Relaxed point defects in SiC2N4 (Pn-3m)

Each is one defect in a periodic cell, named by the atoms that it adds and removes. Nearby atoms may have rearranged, and its site needn't be the most stable one. Unless it was free, the lattice is the bulk crystal's, which may come from another functional.

One interstitial Co atom (C16CoN32Si8, atomic moments summing to 1.1 μB), loosely relaxed in r2SCAN:
57
Lattice="6.6413 -6.6413 -6.6413 6.6413 6.6413 -6.6413 6.6413 -6.6413 6.6413" pbc="T T T"
C 13.311 -3.208 -10.012
N 12.576 -2.465 -9.405
N 10.668 -0.488 -9.415
Si 11.575 -1.521 -8.432
N 10.529 -2.519 -7.553
N 12.496 -0.599 -7.366
C 9.831 -3.246 -6.892
C 6.64 0.035 -6.587
C 13.197 0.064 -6.638
C 6.83 6.44 -6.528
N 14.184 -6.008 -6.261
N 9.096 -3.968 -6.256
N 7.371 0.692 -5.884
N 9.358 2.599 -5.914
N 7.612 -6.26 -5.804
N 15.597 -3.675 -5.785
Si 8.501 -5.028 -5.081
Si 14.742 -4.94 -5.075
Si 8.358 1.668 -4.922
N 9.875 -5.672 -4.26
N 13.351 -4.33 -4.256
Co 11.617 -5.007 -4.106
N 15.727 -5.755 -3.975
N 7.539 -4.185 -3.982
N 7.404 2.694 -3.98
N 9.308 0.702 -3.914
C 16.516 -6.453 -3.38
C 10.478 -6.411 -3.394
C 12.738 -3.584 -3.402
C 6.761 -3.481 -3.38
C 13.219 -9.977 -3.204
C 10.028 0.025 -3.218
N 5.984 -2.795 -2.764
N 4.052 -0.844 -2.779
N 10.514 -7.359 -2.588
N 12.691 -2.629 -2.609
N 12.5 -9.308 -2.5
N 10.746 -0.644 -2.514
Si 5.036 -1.79 -1.792
Si 11.544 -8.257 -1.58
Si 11.685 -1.713 -1.597
N 6.045 -0.782 -0.883
N 4.104 -2.731 -0.751
N 12.554 -7.265 -0.65
N 10.668 -2.675 -0.645
N 12.702 -0.815 -0.58
N 10.557 -9.165 -0.542
C 6.777 -0.071 -0.24
C 3.405 -3.385 -0.014
C 9.762 -9.756 0.141
C 9.948 -3.34 0.061
N 7.246 -5.915 0.739
N 9.222 -4.002 0.766
Si 8.242 -4.981 1.731
N 9.211 -5.993 2.674
N 7.298 -4.014 2.742
C 9.951 -6.737 3.27

One interstitial Co atom (C16CoN32Si8, charge +2, atomic moments summing to 2.9 μB), relaxed in r2SCAN:
57
Lattice="6.6413 -6.6413 -6.6413 6.6413 6.6413 -6.6413 6.6413 -6.6413 6.6413" pbc="T T T"
C 13.152 -3.28 -9.899
N 10.489 -0.639 -9.344
N 12.421 -2.616 -9.208
Si 11.495 -1.521 -8.315
N 12.489 -0.478 -7.45
N 10.532 -2.407 -7.227
C 16.48 -3.412 -6.842
C 12.844 -6.538 -6.675
C 9.583 3.427 -6.671
C 9.86 -3.024 -6.449
C 6.614 -0.183 -6.443
N 8.029 -6.104 -6.16
N 15.751 -4.121 -6.19
N 13.689 -5.925 -6.115
N 9.002 2.608 -6.042
N 7.244 0.53 -5.702
N 9.165 -3.617 -5.638
Si 14.794 -5 -5.133
Si 8.459 -4.93 -4.889
Si 8.174 1.637 -4.86
N 9.749 -6.05 -4.403
N 15.684 -6.087 -4.228
N 13.83 -4.012 -4.177
N 9.342 0.865 -3.94
N 7.248 2.692 -3.949
N 7.315 -4.364 -3.732
C 16.411 -6.679 -3.459
C 10.308 -6.63 -3.445
C 13.274 -3.253 -3.418
C 10.063 0.183 -3.252
C 6.623 -3.629 -3.038
N 4.094 -1.013 -3.041
N 12.67 -9.325 -2.671
N 12.718 -2.493 -2.66
N 10.891 -7.25 -2.619
N 10.802 -0.473 -2.558
N 5.93 -2.934 -2.302
Si 4.794 -1.773 -1.73
Si 11.759 -1.528 -1.676
Si 11.721 -8.42 -1.634
N 10.551 -9.353 -0.879
N 12.866 -0.545 -0.752
N 10.866 -2.431 -0.591
N 3.498 -2.261 -0.621
N 5.236 -0.51 -0.551
N 12.622 -7.564 -0.514
C 6.629 -6.48 -0.145
C 0.425 0.017 -0.136
C 10.138 -3.185 0.018
Co 3.309 -0.367 0.346
N 7.41 -5.813 0.492
N 9.419 -3.928 0.636
Si 8.415 -4.952 1.526
N 9.378 -6.044 2.407
N 7.498 -4.049 2.621
C 10.045 -6.833 3.016
C 6.765 -3.368 3.292
